Relaxed structures from a DFT study of AlEt3 adsorbed on β-Si3N4(0001) with 6.0 F and 6.0 NH per nm²

They can include metastable forms and reference structures, such as a clean host or a free molecule. Learned potentials proposed many of the starting structures, and made any amorphous part.

A slab (AlC6F9H42N60Si45), relaxed in r2SCAN+rVV10 with the first 60 atoms held:
163
Lattice="13.1581 0 0 -6.5791 11.3953 0 0 0 29" pbc="T T F"
H 10.907 0.976 5
H 6.859 1.361 5
H 1.971 1.461 5
H 4.328 4.775 5
H 0.28 5.159 5
H 8.55 5.26 5
H -2.251 8.573 5
H 6.859 8.957 5
H 1.971 9.058 5
H 4.546 1.866 5.36
H -0.657 2.727 5.36
H 9.268 3.005 5.359
H -2.033 5.664 5.36
H 5.922 6.525 5.36
H 2.689 6.803 5.359
H 4.546 9.463 5.36
H -0.657 10.323 5.36
H -3.89 10.602 5.359
N 8.772 0 6.197
Si 10.487 0.212 6.197
Si 7.731 1.379 6.197
Si 1.52 2.207 6.197
N -0.203 2.392 6.197
N 4.609 2.426 6.197
N 8.752 2.779 6.197
N 2.193 3.798 6.197
Si 3.908 4.011 6.197
Si 1.152 5.177 6.197
Si 8.099 6.006 6.197
N -1.97 6.225 6.197
N 6.376 6.191 6.197
N 2.173 6.577 6.197
N -4.386 7.597 6.197
Si -2.672 7.809 6.197
Si 7.731 8.975 6.197
Si 1.52 9.804 6.197
N -0.203 9.989 6.197
N 4.609 10.023 6.197
N -4.406 10.375 6.197
N 4.386 0 7.649
N 10.985 1.02 7.649
N 1.97 1.372 7.649
N 6.782 1.406 7.649
Si 5.059 1.591 7.649
Si -1.152 2.42 7.649
Si 9.251 3.586 7.649
N -2.193 3.799 7.649
N 4.406 4.818 7.649
N 0.203 5.205 7.649
N 8.549 5.171 7.649
Si -1.52 5.389 7.649
Si 5.427 6.218 7.649
Si 2.672 7.384 7.649
N 4.386 7.597 7.649
N -2.173 8.617 7.649
N 1.97 8.969 7.649
N 6.782 9.003 7.649
Si 5.059 9.188 7.649
Si -1.152 10.017 7.649
Si -3.908 11.183 7.649
N 8.77 0 9.102
Si 10.486 0.201 9.09
Si 7.737 1.385 9.093
Si 1.511 2.211 9.089
N -0.217 2.384 9.105
N 4.619 2.415 9.106
N 8.754 2.794 9.102
N 2.193 3.797 9.105
Si 3.91 4.001 9.092
Si 1.161 5.185 9.091
Si 8.089 6.011 9.092
N -1.958 6.214 9.103
N 6.36 6.187 9.104
N 2.177 6.593 9.106
N -4.387 7.599 9.102
Si -2.67 7.799 9.092
Si 7.738 8.983 9.093
Si 1.509 9.807 9.093
N -0.219 9.984 9.105
N 4.621 10.013 9.105
N -4.405 10.394 9.105
N 10.947 1.028 10.53
N 1.997 1.397 10.539
N 6.791 1.373 10.537
N 4.366 4.832 10.533
N 0.214 5.168 10.534
N 8.576 5.197 10.533
N -2.208 8.624 10.536
N 1.994 8.997 10.537
N 6.794 8.977 10.538
Si 5.076 1.59 10.575
Si -1.168 2.402 10.567
Si 9.244 3.603 10.567
Si -1.503 5.384 10.567
Si 5.417 6.208 10.571
Si 2.666 7.404 10.573
Si 5.077 9.192 10.576
Si -1.16 10.001 10.574
Si -3.911 11.192 10.575
N 4.386 -0.001 10.675
N -2.192 3.796 10.666
N 4.387 7.601 10.677
N -0.145 2.346 11.945
N 4.608 2.504 11.949
N 8.691 2.747 11.941
N 6.44 6.15 11.943
N -1.968 6.289 11.941
N 2.106 6.546 11.948
N -0.143 9.949 11.949
Si 10.458 0.238 11.979
Si 7.73 1.355 11.981
Si 1.536 2.241 11.954
Si 3.889 4.036 11.982
Si 1.142 5.158 11.981
Si 8.127 6.014 11.98
Si -2.691 7.817 11.978
Si 7.729 8.943 11.982
Si 1.543 9.815 11.984
N 4.618 10.11 11.951
N -4.468 10.341 11.956
N 8.769 0.001 12.129
N 2.192 3.804 12.136
N -4.383 7.594 12.127
H 4.71 2.012 12.83
H -0.609 2.576 12.816
H 9.129 3.03 12.808
H -1.937 5.77 12.81
H 5.977 6.393 12.81
H 2.544 6.829 12.817
H 4.644 9.589 12.82
H -0.609 10.191 12.817
H -3.945 10.541 12.804
F 10.9 1.12 13.229
F 4.346 4.899 13.237
F 0.174 5.121 13.245
F 6.76 8.896 13.246
F 2.033 1.407 13.267
F 6.779 1.351 13.257
F 8.627 5.195 13.251
F -2.229 8.644 13.253
F 2.05 8.997 13.253
H 4.511 0.027 13.781
H 6.251 11.086 14.439
H 1.973 4.566 14.942
C -2.031 11.21 14.859
H 4.041 3.053 14.985
H -3.968 10.219 14.974
H -1.413 10.316 14.985
H -0.304 2.16 15.121
H 5.088 0.649 15.313
Al 2.132 1.365 15.38
C -3.442 11.062 15.443
C 12.687 0.02 15.472
H 11.609 0.029 15.663
C 0.194 1.382 15.718
C 3.234 2.962 15.724
C 2.505 4.304 15.859
H 3.182 5.133 16.088
H 6.546 10.642 16.108
H -3.357 10.764 16.497
H 3.773 2.751 16.66
H 1.753 4.271 16.651
H 0.019 1.696 16.756

A slab (AlC6F9H42N60Si45), relaxed in r2SCAN+rVV10 with the first 60 atoms held:
163
Lattice="13.1581 0 0 -6.5791 11.3953 0 0 0 29" pbc="T T F"
H 10.907 0.976 5
H 6.859 1.361 5
H 1.971 1.461 5
H 4.328 4.775 5
H 0.28 5.159 5
H 8.55 5.26 5
H -2.251 8.573 5
H 6.859 8.957 5
H 1.971 9.058 5
H 4.546 1.866 5.36
H -0.657 2.727 5.36
H 9.268 3.005 5.359
H -2.033 5.664 5.36
H 5.922 6.525 5.36
H 2.689 6.803 5.359
H 4.546 9.463 5.36
H -0.657 10.323 5.36
H -3.89 10.602 5.359
N 8.772 0 6.197
Si 10.487 0.212 6.197
Si 7.731 1.379 6.197
Si 1.52 2.207 6.197
N -0.203 2.392 6.197
N 4.609 2.426 6.197
N 8.752 2.779 6.197
N 2.193 3.798 6.197
Si 3.908 4.011 6.197
Si 1.152 5.177 6.197
Si 8.099 6.006 6.197
N -1.97 6.225 6.197
N 6.376 6.191 6.197
N 2.173 6.577 6.197
N -4.386 7.597 6.197
Si -2.672 7.809 6.197
Si 7.731 8.975 6.197
Si 1.52 9.804 6.197
N -0.203 9.989 6.197
N 4.609 10.023 6.197
N -4.406 10.375 6.197
N 4.386 0 7.649
N 10.985 1.02 7.649
N 1.97 1.372 7.649
N 6.782 1.406 7.649
Si 5.059 1.591 7.649
Si -1.152 2.42 7.649
Si 9.251 3.586 7.649
N -2.193 3.799 7.649
N 4.406 4.818 7.649
N 0.203 5.205 7.649
N 8.549 5.171 7.649
Si -1.52 5.389 7.649
Si 5.427 6.218 7.649
Si 2.672 7.384 7.649
N 4.386 7.597 7.649
N -2.173 8.617 7.649
N 1.97 8.969 7.649
N 6.782 9.003 7.649
Si 5.059 9.188 7.649
Si -1.152 10.017 7.649
Si -3.908 11.183 7.649
N 8.772 0.001 9.102
Si 10.488 0.202 9.093
Si 7.738 1.386 9.092
Si 1.509 2.211 9.093
N -0.22 2.386 9.105
N 4.621 2.416 9.105
N 8.753 2.797 9.105
N 2.191 3.799 9.102
Si 3.907 3.999 9.09
Si 1.158 5.184 9.092
Si 8.089 6.008 9.091
N -1.962 6.212 9.106
N 6.362 6.183 9.104
N 2.176 6.592 9.102
N -4.386 7.595 9.106
Si -2.668 7.799 9.094
Si 7.741 8.983 9.091
Si 1.51 9.809 9.092
N -0.219 9.984 9.104
N 4.622 10.014 9.103
N -4.4 10.391 9.105
N 10.95 1.025 10.537
N 1.995 1.4 10.537
N 6.795 1.378 10.536
N 4.367 4.829 10.529
N 0.211 5.173 10.536
N 8.569 5.192 10.543
N -2.21 8.627 10.538
N 1.997 8.996 10.533
N 6.796 8.969 10.535
Si 5.078 1.597 10.577
Si -1.161 2.403 10.574
Si 9.244 3.593 10.577
Si -1.505 5.384 10.574
Si 5.41 6.203 10.565
Si 2.668 7.403 10.565
Si 5.079 9.185 10.568
Si -1.161 10.005 10.573
Si -3.91 11.203 10.571
N 4.39 0.005 10.676
N 10.963 3.794 10.674
N 4.389 7.598 10.664
N -0.143 2.353 11.948
N 6.43 6.153 11.946
N -1.979 6.29 11.948
N 2.117 6.546 11.937
N -0.139 9.945 11.945
N 4.614 10.088 11.944
N -4.464 10.345 11.946
Si 10.469 0.22 11.981
Si 7.727 1.341 11.981
Si 1.543 2.219 11.983
N 4.62 2.517 11.95
N 8.687 2.74 11.958
Si 3.877 4.039 11.979
Si 1.152 5.158 11.978
Si 8.11 6.04 11.958
Si -2.689 7.826 11.984
Si 7.727 8.959 11.981
Si 1.548 9.81 11.981
N 2.188 3.8 12.127
N -4.387 7.601 12.134
N 2.198 11.39 12.128
H 4.671 2.008 12.825
H -0.605 2.609 12.815
H 9.217 2.934 12.802
H -1.885 5.796 12.829
H 5.971 6.433 12.805
H 2.553 6.83 12.806
H 4.649 9.568 12.812
H -0.6 10.198 12.811
H -4.037 10.638 12.816
F 6.751 1.279 13.236
F 4.31 4.921 13.232
F 6.764 8.937 13.247
F 10.929 1.052 13.256
F 2.049 1.401 13.253
F 0.205 5.17 13.254
F 8.588 5.203 13.277
F -2.234 8.661 13.261
F 2.05 8.991 13.252
H -2.138 3.703 13.759
H 6.236 3.738 14.203
C -1.914 3.759 14.833
H -0.834 3.616 14.939
H 5.947 6.717 14.921
H -1.895 5.933 14.972
H 8.358 7.705 14.993
H 8.334 2.726 15.213
H 10.754 2.898 15.293
C 6.331 3.534 15.272
C -2.413 5.081 15.431
Al 8.777 5.238 15.395
H 5.849 2.568 15.456
C 7.802 3.553 15.705
C 7.968 7.001 15.739
H 5.745 4.294 15.791
C 6.44 7.117 15.813
H 6.1 8.151 15.928
H -2.104 5.128 16.485
H 6.04 6.547 16.655
H 8.395 7.362 16.686
H 7.872 3.311 16.775

A slab (AlC6F9H42N60Si45), relaxed in r2SCAN+rVV10 with the first 60 atoms held:
163
Lattice="13.1581 0 0 -6.5791 11.3953 0 0 0 29" pbc="T T F"
H 10.907 0.976 5
H 6.859 1.361 5
H 1.971 1.461 5
H 4.328 4.775 5
H 0.28 5.159 5
H 8.55 5.26 5
H -2.251 8.573 5
H 6.859 8.957 5
H 1.971 9.058 5
H 4.546 1.866 5.36
H -0.657 2.727 5.36
H 9.268 3.005 5.359
H -2.033 5.664 5.36
H 5.922 6.525 5.36
H 2.689 6.803 5.359
H 4.546 9.463 5.36
H -0.657 10.323 5.36
H -3.89 10.602 5.359
N 8.772 0 6.197
Si 10.487 0.212 6.197
Si 7.731 1.379 6.197
Si 1.52 2.207 6.197
N -0.203 2.392 6.197
N 4.609 2.426 6.197
N 8.752 2.779 6.197
N 2.193 3.798 6.197
Si 3.908 4.011 6.197
Si 1.152 5.177 6.197
Si 8.099 6.006 6.197
N -1.97 6.225 6.197
N 6.376 6.191 6.197
N 2.173 6.577 6.197
N -4.386 7.597 6.197
Si -2.672 7.809 6.197
Si 7.731 8.975 6.197
Si 1.52 9.804 6.197
N -0.203 9.989 6.197
N 4.609 10.023 6.197
N -4.406 10.375 6.197
N 4.386 0 7.649
N 10.985 1.02 7.649
N 1.97 1.372 7.649
N 6.782 1.406 7.649
Si 5.059 1.591 7.649
Si -1.152 2.42 7.649
Si 9.251 3.586 7.649
N -2.193 3.799 7.649
N 4.406 4.818 7.649
N 0.203 5.205 7.649
N 8.549 5.171 7.649
Si -1.52 5.389 7.649
Si 5.427 6.218 7.649
Si 2.672 7.384 7.649
N 4.386 7.597 7.649
N -2.173 8.617 7.649
N 1.97 8.969 7.649
N 6.782 9.003 7.649
Si 5.059 9.188 7.649
Si -1.152 10.017 7.649
Si -3.908 11.183 7.649
N 8.772 0.002 9.102
Si 10.489 0.203 9.093
Si 7.738 1.386 9.093
Si 1.509 2.211 9.093
N -0.22 2.387 9.105
N 4.621 2.416 9.105
N 8.754 2.797 9.105
N 2.191 3.798 9.102
Si 3.907 3.999 9.09
Si 1.158 5.184 9.093
Si 8.089 6.01 9.088
N -1.961 6.213 9.107
N 6.362 6.183 9.104
N 2.175 6.592 9.102
N -4.386 7.596 9.105
Si -2.669 7.799 9.092
Si 7.74 8.984 9.093
Si 1.51 9.809 9.092
N -0.218 9.985 9.104
N 4.623 10.013 9.104
N -4.402 10.392 9.105
N 10.952 1.026 10.537
N 1.994 1.4 10.537
N 6.795 1.379 10.537
N 4.367 4.827 10.53
N 0.212 5.172 10.538
N 8.575 5.195 10.538
N -2.212 8.63 10.532
N 1.997 8.996 10.533
N 6.795 8.966 10.538
Si 5.077 1.595 10.576
Si -1.16 2.405 10.575
Si 9.247 3.594 10.575
Si -1.503 5.389 10.576
Si 5.41 6.202 10.566
Si 2.665 7.401 10.567
Si 5.078 9.183 10.569
Si -1.162 10.006 10.571
Si -3.913 11.202 10.572
N 4.388 0.005 10.676
N -2.193 3.798 10.676
N 4.387 7.596 10.666
Si 8.113 6.042 11.949
N 6.433 6.147 11.944
N 2.112 6.545 11.94
N -0.138 9.948 11.942
N 4.615 10.088 11.944
N -4.471 10.345 11.948
Si 10.469 0.22 11.979
Si 7.73 1.344 11.981
Si 1.543 2.219 11.984
N -0.143 2.353 11.95
N 4.619 2.513 11.951
N 8.691 2.742 11.956
Si 3.879 4.037 11.979
Si 1.151 5.154 11.981
N -1.971 6.302 11.951
Si -2.689 7.836 11.982
Si 7.725 8.957 11.986
Si 1.549 9.812 11.98
N 2.19 3.799 12.129
N -4.386 7.601 12.137
N 2.198 11.391 12.126
H 4.649 1.996 12.821
H -0.608 2.603 12.817
H 9.219 2.937 12.801
H -1.87 5.81 12.832
H 5.97 6.376 12.816
H 2.553 6.827 12.807
H 4.645 9.568 12.812
H -0.601 10.191 12.809
H -4.03 10.63 12.815
F 6.76 1.291 13.243
F 4.32 4.919 13.228
F -2.231 8.705 13.233
F 10.929 1.052 13.254
F 2.05 1.4 13.253
F 0.2 5.149 13.257
F 8.6 5.196 13.26
F 6.769 8.922 13.259
F 2.049 8.992 13.251
H -2.113 3.847 13.762
H 6.211 3.422 14.404
C -2.055 3.671 14.845
H 9.194 2.642 15.029
H -1.416 2.793 14.989
H -2.598 6.874 15.019
H 6.176 5.879 15.108
H -1.523 4.529 15.264
Al 8.642 5.175 15.338
C 6.078 3.736 15.442
H -4.08 7.722 15.369
C 9.707 3.514 15.459
C -3.499 6.833 15.645
H 5.004 3.714 15.652
C 6.707 5.113 15.691
H 6.548 2.968 16.062
H 9.816 3.255 16.521
H 6.537 5.413 16.734
C -3.07 6.938 17.119
H -2.499 7.846 17.332
H -2.443 6.091 17.415
H -3.933 6.941 17.792

A slab (AlC6F9H42N60Si45), relaxed in r2SCAN+rVV10 with the first 60 atoms held:
163
Lattice="13.1581 0 0 -6.5791 11.3953 0 0 0 29" pbc="T T F"
H 10.907 0.976 5
H 6.859 1.361 5
H 1.971 1.461 5
H 4.328 4.775 5
H 0.28 5.159 5
H 8.55 5.26 5
H -2.251 8.573 5
H 6.859 8.957 5
H 1.971 9.058 5
H 4.546 1.866 5.36
H -0.657 2.727 5.36
H 9.268 3.005 5.359
H -2.033 5.664 5.36
H 5.922 6.525 5.36
H 2.689 6.803 5.359
H 4.546 9.463 5.36
H -0.657 10.323 5.36
H -3.89 10.602 5.359
N 8.772 0 6.197
Si 10.487 0.212 6.197
Si 7.731 1.379 6.197
Si 1.52 2.207 6.197
N -0.203 2.392 6.197
N 4.609 2.426 6.197
N 8.752 2.779 6.197
N 2.193 3.798 6.197
Si 3.908 4.011 6.197
Si 1.152 5.177 6.197
Si 8.099 6.006 6.197
N -1.97 6.225 6.197
N 6.376 6.191 6.197
N 2.173 6.577 6.197
N -4.386 7.597 6.197
Si -2.672 7.809 6.197
Si 7.731 8.975 6.197
Si 1.52 9.804 6.197
N -0.203 9.989 6.197
N 4.609 10.023 6.197
N -4.406 10.375 6.197
N 4.386 0 7.649
N 10.985 1.02 7.649
N 1.97 1.372 7.649
N 6.782 1.406 7.649
Si 5.059 1.591 7.649
Si -1.152 2.42 7.649
Si 9.251 3.586 7.649
N -2.193 3.799 7.649
N 4.406 4.818 7.649
N 0.203 5.205 7.649
N 8.549 5.171 7.649
Si -1.52 5.389 7.649
Si 5.427 6.218 7.649
Si 2.672 7.384 7.649
N 4.386 7.597 7.649
N -2.173 8.617 7.649
N 1.97 8.969 7.649
N 6.782 9.003 7.649
Si 5.059 9.188 7.649
Si -1.152 10.017 7.649
Si -3.908 11.183 7.649
N 8.772 0 9.104
Si 10.488 0.202 9.093
Si 7.739 1.385 9.093
Si 1.508 2.211 9.09
N -0.219 2.386 9.104
N 4.622 2.416 9.105
N 8.756 2.794 9.104
N 2.193 3.798 9.114
Si 3.91 3.999 9.09
Si 1.161 5.186 9.09
Si 8.089 6.009 9.093
N -1.956 6.215 9.104
N 6.359 6.183 9.104
N 2.176 6.593 9.104
N -4.386 7.597 9.104
Si -2.669 7.799 9.093
Si 7.738 8.983 9.093
Si 1.51 9.808 9.093
N -0.219 9.985 9.104
N 4.62 10.012 9.104
N -4.405 10.393 9.104
N 10.951 1.027 10.538
N 1.999 1.404 10.532
N 6.794 1.373 10.538
N 4.363 4.828 10.532
N 0.216 5.163 10.532
N 8.575 5.196 10.535
N -2.208 8.627 10.535
N 1.993 8.995 10.538
N 6.791 8.968 10.535
Si 5.078 1.589 10.572
Si -1.163 2.405 10.572
Si 9.244 3.601 10.572
Si -1.504 5.386 10.571
Si 5.416 6.206 10.571
Si 2.664 7.402 10.572
Si 5.075 9.186 10.572
Si -1.161 10.004 10.572
Si -3.913 11.199 10.571
N 4.386 0.001 10.673
N -2.192 3.798 10.673
N 4.385 7.597 10.673
N -0.139 2.354 11.945
N 4.61 2.502 11.945
N 8.689 2.743 11.947
N 6.441 6.154 11.942
N -1.971 6.299 11.942
N 2.108 6.54 11.945
N -0.142 9.952 11.947
N 4.61 10.095 11.947
N -4.47 10.337 11.942
Si 10.465 0.23 11.985
Si 7.727 1.351 11.985
Si 1.544 2.211 11.978
Si 3.893 4.03 11.978
Si 1.142 5.155 11.978
Si 8.127 6.016 11.981
Si -2.695 7.829 11.981
Si 7.725 8.946 11.981
Si 1.545 9.815 11.985
N 8.772 0 12.136
N -4.386 7.597 12.132
N 2.193 3.799 12.209
H 4.638 1.987 12.819
H -0.599 2.586 12.819
H 9.133 3.025 12.813
H -1.952 5.776 12.809
H 5.977 6.399 12.809
H 2.539 6.822 12.819
H 4.632 9.57 12.813
H -0.607 10.195 12.813
H -4.026 10.616 12.809
F 2.06 1.359 13.218
F 4.372 4.904 13.219
F 0.146 5.133 13.218
F 10.929 1.074 13.254
F 6.764 1.331 13.254
F 8.626 5.196 13.253
F -2.234 8.671 13.253
F 6.766 8.924 13.253
F 2.044 8.991 13.254
H 3.972 0.925 14.602
H -1.184 3.697 14.602
H 3.792 6.775 14.604
H 1.363 6.249 15.05
H 0.483 1.856 15.051
H 4.731 3.29 15.05
Al 2.193 3.799 15.297
C 3.985 1.33 15.617
C 0.527 2.788 15.623
C 3.901 2.861 15.623
C -0.841 3.481 15.617
C 2.149 5.747 15.623
C 3.431 6.587 15.618
H 3.139 0.872 16.136
H 4.899 0.964 16.093
H -1.615 2.872 16.091
H -0.815 4.442 16.137
H 4.25 6.086 16.141
H 3.288 7.563 16.091
H 0.727 2.437 16.651
H 4.104 3.211 16.651
H 1.744 5.747 16.651

A slab (AlC6F9H42N60Si45), relaxed in r2SCAN+rVV10 with the first 60 atoms held:
163
Lattice="13.1581 0 0 -6.5791 11.3953 0 0 0 29" pbc="T T F"
H 10.907 0.976 5
H 6.859 1.361 5
H 1.971 1.461 5
H 4.328 4.775 5
H 0.28 5.159 5
H 8.55 5.26 5
H -2.251 8.573 5
H 6.859 8.957 5
H 1.971 9.058 5
H 4.546 1.866 5.36
H -0.657 2.727 5.36
H 9.268 3.005 5.359
H -2.033 5.664 5.36
H 5.922 6.525 5.36
H 2.689 6.803 5.359
H 4.546 9.463 5.36
H -0.657 10.323 5.36
H -3.89 10.602 5.359
N 8.772 0 6.197
Si 10.487 0.212 6.197
Si 7.731 1.379 6.197
Si 1.52 2.207 6.197
N -0.203 2.392 6.197
N 4.609 2.426 6.197
N 8.752 2.779 6.197
N 2.193 3.798 6.197
Si 3.908 4.011 6.197
Si 1.152 5.177 6.197
Si 8.099 6.006 6.197
N -1.97 6.225 6.197
N 6.376 6.191 6.197
N 2.173 6.577 6.197
N -4.386 7.597 6.197
Si -2.672 7.809 6.197
Si 7.731 8.975 6.197
Si 1.52 9.804 6.197
N -0.203 9.989 6.197
N 4.609 10.023 6.197
N -4.406 10.375 6.197
N 4.386 0 7.649
N 10.985 1.02 7.649
N 1.97 1.372 7.649
N 6.782 1.406 7.649
Si 5.059 1.591 7.649
Si -1.152 2.42 7.649
Si 9.251 3.586 7.649
N -2.193 3.799 7.649
N 4.406 4.818 7.649
N 0.203 5.205 7.649
N 8.549 5.171 7.649
Si -1.52 5.389 7.649
Si 5.427 6.218 7.649
Si 2.672 7.384 7.649
N 4.386 7.597 7.649
N -2.173 8.617 7.649
N 1.97 8.969 7.649
N 6.782 9.003 7.649
Si 5.059 9.188 7.649
Si -1.152 10.017 7.649
Si -3.908 11.183 7.649
Si 10.488 0.202 9.093
Si 7.742 1.381 9.09
Si 1.508 2.214 9.092
N -0.22 2.392 9.105
N 4.618 2.416 9.1
N 8.759 2.792 9.105
N 2.192 3.802 9.108
Si 3.911 4.001 9.094
Si 1.161 5.191 9.094
Si 8.087 6.008 9.093
N -1.955 6.213 9.106
N 6.361 6.18 9.101
N 2.176 6.596 9.1
N 8.771 7.595 9.104
Si -2.671 7.796 9.09
Si 7.737 8.98 9.092
Si 1.51 9.798 9.111
N -0.218 9.98 9.1
N 4.619 10.012 9.104
N -4.408 10.39 9.1
N 2.194 11.388 9.109
N 10.951 1.027 10.538
N 1.985 1.398 10.536
N 6.793 1.375 10.53
N 4.385 4.81 10.544
N 0.225 5.197 10.55
N 8.565 5.197 10.542
N -2.211 8.621 10.534
N 6.795 8.972 10.54
N 4.378 -0.001 10.643
Si 5.079 1.579 10.557
Si -1.165 2.407 10.571
Si 9.244 3.606 10.571
Si -1.497 5.392 10.575
Si 5.421 6.2 10.57
Si 2.674 7.4 10.568
N 4.391 7.591 10.64
N 1.969 8.978 10.575
Si 5.077 9.178 10.565
Si -1.173 10.006 10.553
Si -3.918 11.202 10.56
N -2.19 3.804 10.675
N -0.144 2.36 11.947
N 4.609 2.465 11.939
N 8.688 2.747 11.944
N -0.172 9.992 11.927
N 4.608 10.082 11.944
N -4.456 10.342 11.937
Si 10.462 0.218 11.978
Si 7.731 1.35 11.972
Si 1.542 2.212 11.983
Si 3.901 3.996 11.982
Si 1.176 5.148 11.983
Si 8.109 6.02 11.986
N 6.427 6.172 11.953
N -1.965 6.301 11.951
N 2.19 6.509 11.954
Si -2.697 7.827 11.979
Si 7.736 8.954 11.98
Si 1.516 9.8 12.049
N 8.772 0.003 12.123
N 2.203 3.786 12.139
N -4.387 7.597 12.138
H 2.906 6.558 12.676
H 4.642 1.942 12.804
H -0.61 2.605 12.812
H 9.113 3.04 12.814
H -1.971 5.766 12.81
H 5.95 6.515 12.785
H 4.778 9.582 12.809
H -0.66 10.243 12.777
H -4.027 10.637 12.805
F 10.937 1.037 13.265
F 6.778 1.337 13.255
F 2.031 1.388 13.258
F 4.368 4.789 13.278
F 0.217 5.15 13.261
F 8.622 5.2 13.257
F -2.236 8.664 13.259
F 6.803 8.969 13.271
H 1.859 7.982 13.726
F 4.456 7.453 13.816
C 1.861 9.071 13.757
H 2.859 9.476 13.994
H -0.133 9.127 14.609
C 0.843 9.579 14.788
H 0.739 10.665 14.753
Al 3.77 8.032 15.248
H 5.306 10.043 15.161
H 1.935 6.297 15.523
H 3.116 11.186 15.701
H 1.14 9.314 15.806
H 4.118 5.062 15.912
C 4.645 9.639 15.937
C 2.7 6.706 16.196
C 3.746 10.756 16.484
C 3.579 5.556 16.724
H 5.328 9.305 16.731
H 10.908 0.184 16.904
H 2.146 7.159 17.026
H 2.987 4.791 17.233
H 3.08 10.398 17.273
H 4.324 5.911 17.441

A slab (AlC6F9H42N60Si45), relaxed in r2SCAN+rVV10 with the first 60 atoms held:
163
Lattice="13.1581 0 0 -6.5791 11.3953 0 0 0 29" pbc="T T F"
H 10.907 0.976 5
H 6.859 1.361 5
H 1.971 1.461 5
H 4.328 4.775 5
H 0.28 5.159 5
H 8.55 5.26 5
H -2.251 8.573 5
H 6.859 8.957 5
H 1.971 9.058 5
H 4.546 1.866 5.36
H -0.657 2.727 5.36
H 9.268 3.005 5.359
H -2.033 5.664 5.36
H 5.922 6.525 5.36
H 2.689 6.803 5.359
H 4.546 9.463 5.36
H -0.657 10.323 5.36
H -3.89 10.602 5.359
N 8.772 0 6.197
Si 10.487 0.212 6.197
Si 7.731 1.379 6.197
Si 1.52 2.207 6.197
N -0.203 2.392 6.197
N 4.609 2.426 6.197
N 8.752 2.779 6.197
N 2.193 3.798 6.197
Si 3.908 4.011 6.197
Si 1.152 5.177 6.197
Si 8.099 6.006 6.197
N -1.97 6.225 6.197
N 6.376 6.191 6.197
N 2.173 6.577 6.197
N -4.386 7.597 6.197
Si -2.672 7.809 6.197
Si 7.731 8.975 6.197
Si 1.52 9.804 6.197
N -0.203 9.989 6.197
N 4.609 10.023 6.197
N -4.406 10.375 6.197
N 4.386 0 7.649
N 10.985 1.02 7.649
N 1.97 1.372 7.649
N 6.782 1.406 7.649
Si 5.059 1.591 7.649
Si -1.152 2.42 7.649
Si 9.251 3.586 7.649
N -2.193 3.799 7.649
N 4.406 4.818 7.649
N 0.203 5.205 7.649
N 8.549 5.171 7.649
Si -1.52 5.389 7.649
Si 5.427 6.218 7.649
Si 2.672 7.384 7.649
N 4.386 7.597 7.649
N -2.173 8.617 7.649
N 1.97 8.969 7.649
N 6.782 9.003 7.649
Si 5.059 9.188 7.649
Si -1.152 10.017 7.649
Si -3.908 11.183 7.649
N 8.773 0.004 9.105
Si 10.491 0.205 9.094
Si 7.738 1.387 9.089
Si 1.513 2.214 9.092
N -0.217 2.388 9.103
N 4.626 2.416 9.103
N 8.751 2.797 9.107
N 2.199 3.801 9.106
Si 3.918 4.004 9.112
Si 1.161 5.18 9.091
Si 8.086 6.011 9.091
N -1.96 6.213 9.104
N 6.36 6.187 9.101
N 2.178 6.59 9.102
N -4.386 7.597 9.105
Si -2.67 7.797 9.092
Si 7.739 8.983 9.091
Si 1.513 9.811 9.088
N -0.215 9.984 9.102
N 4.622 10.015 9.104
N -4.403 10.39 9.103
N 10.952 1.03 10.539
N 1.996 1.4 10.534
N 6.787 1.36 10.54
N 0.21 5.161 10.53
N 8.565 5.198 10.538
N -2.203 8.62 10.537
N 2.008 9.002 10.528
N 6.796 8.976 10.536
Si 5.063 1.581 10.566
Si -1.158 2.41 10.573
Si 9.244 3.608 10.574
N 4.396 4.816 10.566
Si -1.502 5.386 10.569
Si 5.417 6.205 10.568
Si 2.667 7.401 10.562
Si 5.079 9.186 10.567
Si -1.161 9.999 10.566
Si -3.918 11.201 10.568
N -2.194 3.799 10.67
N 4.389 7.599 10.67
N -2.195 11.385 10.663
Si 7.759 1.352 11.946
N -0.134 2.357 11.945
N 4.593 2.465 11.94
N 8.681 2.754 11.946
N 6.445 6.201 11.94
N -1.97 6.293 11.946
N 2.091 6.553 11.927
N -0.133 9.952 11.938
N 4.612 10.092 11.944
N -4.473 10.35 11.948
Si 10.481 0.231 11.987
Si 1.557 2.233 11.977
Si 1.151 5.146 11.973
Si 8.131 6.028 11.979
Si -2.687 7.824 11.982
Si 7.732 8.954 11.978
Si 1.554 9.812 11.971
N 8.78 0 12.136
N 2.2 3.809 12.127
Si 3.925 4.044 12.068
N -4.378 7.607 12.138
H 6.032 6.648 12.749
H 4.532 1.904 12.781
H -0.602 2.588 12.814
H -1.961 5.76 12.808
H 2.418 6.926 12.808
H 4.653 9.576 12.814
H -0.615 10.074 12.82
H -4.033 10.636 12.814
H 9.064 3.021 12.851
F 6.764 8.915 13.249
F 2.054 8.983 13.239
F 10.947 1.055 13.262
F 6.813 1.329 13.309
F 2.06 1.41 13.25
F 0.198 5.149 13.253
F 8.613 5.204 13.251
F -2.218 8.672 13.251
H 5.604 4.592 13.725
C 4.514 4.67 13.721
H 4.294 6.861 13.79
H 4.171 3.841 14.358
C 4.06 5.97 14.382
H 2.982 5.971 14.563
F 8.682 2.537 14.782
H -0.307 10.003 14.84
H 2.181 10.742 15.047
Al 7.432 1.51 15.25
H 4.541 6.097 15.353
H 4.941 1.914 15.654
C 1.393 11.089 15.722
C 0.253 10.063 15.779
H 5.834 3.392 15.916
H 0.604 9.05 15.991
C 5.863 2.313 16.1
H -0.48 10.32 16.548
H 1.875 11.136 16.708
C 5.838 2.052 17.617
H 5.86 0.983 17.844
H 4.947 2.464 18.097
H 6.703 2.498 18.113
